Relaxed structures: Pb(111) on W2C(101) (ζ-Fe2N structure)

The metal film is strained to fit the substrate, and the learned potential PET-MAD placed it. DFT then relaxed the substrate's upper half and the film's two nearest planes, with the rest of the film rigid.

The strained film alone (52 Pb atoms), relaxed in r2SCAN+rVV10:
52
Lattice="-7.0126 6.0644 0 -7.0126 -12.1288 0 0 0 31.9767" pbc="T T F"
Pb -11.037 -8.152 15.64
Pb -2.535 -3.663 16.133
Pb -1.407 -0.826 17.207
Pb -12.328 -5.81 17.329
Pb -6.398 2.58 17.263
Pb -9.036 -6.422 17.405
Pb -6.524 -8.749 17.54
Pb -4.275 -6.117 17.534
Pb -9.984 -3.245 17.544
Pb -4.671 -0.908 17.503
Pb -7.98 -0.33 17.461
Pb -6.615 -3.646 17.649
Pb -2.581 2.193 17.749
Pb -2.602 -3.455 19.274
Pb -6.797 4.517 20
Pb -11.024 -5.846 20.218
Pb -6.37 1.215 20.188
Pb -11.745 -2.497 20.293
Pb -2.889 -0.302 20.257
Pb -7.399 -10.352 20.366
Pb -7.944 -7.108 20.368
Pb -8.455 -3.72 20.406
Pb -5.671 -1.989 20.414
Pb -5.23 -5.201 20.47
Pb -9.136 -0.496 20.485
Pb -3.625 3.041 20.644
Pb -8.725 -9.039 23.451
Pb -11.962 -7.64 23.451
Pb -6.028 -7.173 23.451
Pb -9.265 -5.774 23.451
Pb -3.331 -5.307 23.451
Pb -12.501 -4.374 23.451
Pb -6.567 -3.908 23.451
Pb -9.804 -2.508 23.451
Pb -3.87 -2.042 23.451
Pb -7.107 -0.642 23.451
Pb -1.173 -0.176 23.451
Pb -4.41 1.224 23.451
Pb -7.646 2.623 23.451
Pb -6.747 -8.884 26.311
Pb -9.984 -7.484 26.311
Pb -13.22 -6.085 26.311
Pb -7.287 -5.618 26.311
Pb -10.523 -4.219 26.311
Pb -4.589 -3.752 26.311
Pb -7.826 -2.353 26.311
Pb -1.892 -1.886 26.311
Pb -11.063 -0.953 26.311
Pb -5.129 -0.487 26.311
Pb -8.366 0.913 26.311
Pb -2.432 1.379 26.311
Pb -5.668 2.779 26.311

The substrate's slab alone (36 C and 72 W atoms), relaxed in r2SCAN+rVV10:
108
Lattice="-7.0126 6.0644 0 -7.0126 -12.1288 0 0 0 31.9767" pbc="T T F"
C -4.879 -8.351 5.5
C -4.879 -2.286 5.5
C -4.879 3.778 5.5
C -8.389 -9.886 5.686
W -6.372 -9.861 5.741
C -8.369 -6.831 5.712
C -8.389 -3.821 5.686
W -6.372 -3.797 5.741
C -8.369 -0.767 5.712
C -1.356 -0.767 5.712
C -8.389 2.243 5.686
W -6.372 2.267 5.741
W -6.339 -6.83 5.763
W -6.339 -0.765 5.763
W -6.339 5.299 5.763
W -10.357 -6.97 6.175
W -10.374 -3.673 6.168
W -3.362 -3.673 6.168
W -10.357 -0.906 6.175
W -3.344 -0.906 6.175
W -3.362 2.391 6.168
W -8.213 -8.363 7.194
W -8.21 -5.322 7.227
W -8.213 -2.298 7.194
W -8.21 0.742 7.227
W -1.197 0.742 7.227
W -8.213 3.766 7.194
C -10.305 -5.315 7.456
C -3.292 -5.315 7.456
C -3.292 0.749 7.456
W -12.389 -5.303 7.699
W -5.376 -5.303 7.699
W -5.376 0.762 7.699
W -5.358 -8.379 7.8
W -5.358 -2.315 7.8
W -5.358 3.75 7.8
W -10.125 -6.82 8.939
W -10.127 -3.803 8.934
W -3.115 -3.803 8.934
W -10.125 -0.756 8.939
W -3.112 -0.756 8.939
W -3.115 2.262 8.934
C -8.67 -8.361 9.223
C -12.187 -6.798 9.216
C -5.175 -6.798 9.216
C -8.67 -2.296 9.223
C -1.658 -2.296 9.223
C -5.175 -0.734 9.216
W -7.198 -9.842 9.523
W -7.24 -6.809 9.477
W -7.198 -3.777 9.523
W -7.24 -0.745 9.477
W -7.198 2.287 9.523
W -7.24 5.319 9.477
W -5.047 -8.366 10.668
W -12 -5.34 10.722
W -4.987 -5.34 10.722
W -5.047 -2.302 10.668
W -4.987 0.725 10.722
W -5.047 3.763 10.668
C -7.087 -11.377 10.94
C -7.087 -5.312 10.94
C -7.087 0.752 10.94
C -10.607 -3.786 11.041
C -3.594 -3.786 11.041
C -3.594 2.278 11.041
W -9.171 -5.315 11.243
W -9.171 0.749 11.243
W -2.158 0.749 11.243
W -9.18 -8.328 11.262
W -9.18 -2.263 11.262
W -2.168 -2.263 11.262
W -7.01 -9.858 12.441
W -7.01 -3.794 12.441
W -7.01 2.271 12.441
W -6.94 -6.757 12.473
W -6.94 -0.693 12.473
W -6.94 5.371 12.473
C -5.539 -8.335 12.693
C -9.015 -6.791 12.74
C -5.539 -2.27 12.693
C -9.015 -0.726 12.74
C -2.002 -0.726 12.74
C -5.539 3.794 12.693
W -11.086 -6.785 12.96
W -4.074 -6.786 12.96
W -4.074 -0.721 12.96
W -11.053 -3.713 13.102
W -4.041 -3.713 13.102
W -4.041 2.352 13.102
W -8.78 -8.517 13.938
W -8.78 -2.452 13.938
W -1.767 -2.452 13.938
W -8.955 -5.2 14.107
W -8.955 0.864 14.107
W -1.942 0.864 14.107
W -12.969 -5.362 14.482
C -10.938 -5.356 14.532
W -5.957 -5.362 14.482
C -3.926 -5.356 14.532
W -5.957 0.703 14.482
C -3.926 0.708 14.532
W -6.188 -8.34 14.584
W -6.188 -2.276 14.584
W -6.188 3.789 14.584
C -7.45 -9.963 14.834
C -7.45 -3.898 14.834
C -7.45 2.166 14.834

The strained film alone (52 Pb atoms), relaxed in r2SCAN+rVV10:
52
Lattice="-7.0126 6.0644 0 -7.0126 -12.1288 0 0 0 31.9767" pbc="T T F"
Pb -6.516 -8.768 16.614
Pb -9.753 -7.369 16.614
Pb -12.989 -5.969 16.614
Pb -7.055 -5.503 16.614
Pb -10.292 -4.103 16.614
Pb -4.358 -3.637 16.614
Pb -7.595 -2.237 16.614
Pb -1.661 -1.771 16.614
Pb -10.832 -0.838 16.614
Pb -4.898 -0.371 16.614
Pb -8.134 1.028 16.614
Pb -2.201 1.495 16.614
Pb -5.437 2.894 16.614
Pb -7.339 -10.642 19.432
Pb -7.879 -7.376 19.432
Pb -11.115 -5.977 19.432
Pb -5.181 -5.51 19.432
Pb -8.418 -4.111 19.432
Pb -2.484 -3.644 19.432
Pb -11.655 -2.711 19.432
Pb -5.721 -2.245 19.432
Pb -8.957 -0.845 19.432
Pb -3.024 -0.379 19.432
Pb -6.26 1.021 19.432
Pb -3.563 2.887 19.432
Pb -6.8 4.286 19.432
Pb -8.624 -9.319 22.555
Pb -11.861 -7.919 22.555
Pb -5.927 -7.453 22.555
Pb -9.164 -6.053 22.555
Pb -3.23 -5.587 22.555
Pb -12.4 -4.654 22.555
Pb -6.467 -4.187 22.555
Pb -9.703 -2.788 22.555
Pb -3.769 -2.321 22.555
Pb -7.006 -0.922 22.555
Pb -1.072 -0.455 22.555
Pb -4.309 0.944 22.555
Pb -7.545 2.344 22.555
Pb -6.646 -9.163 25.415
Pb -9.883 -7.764 25.415
Pb -13.12 -6.364 25.415
Pb -7.186 -5.898 25.415
Pb -10.422 -4.498 25.415
Pb -4.489 -4.032 25.415
Pb -7.725 -2.632 25.415
Pb -1.792 -2.166 25.415
Pb -10.962 -1.233 25.415
Pb -5.028 -0.766 25.415
Pb -8.265 0.633 25.415
Pb -2.331 1.1 25.415
Pb -5.568 2.499 25.415
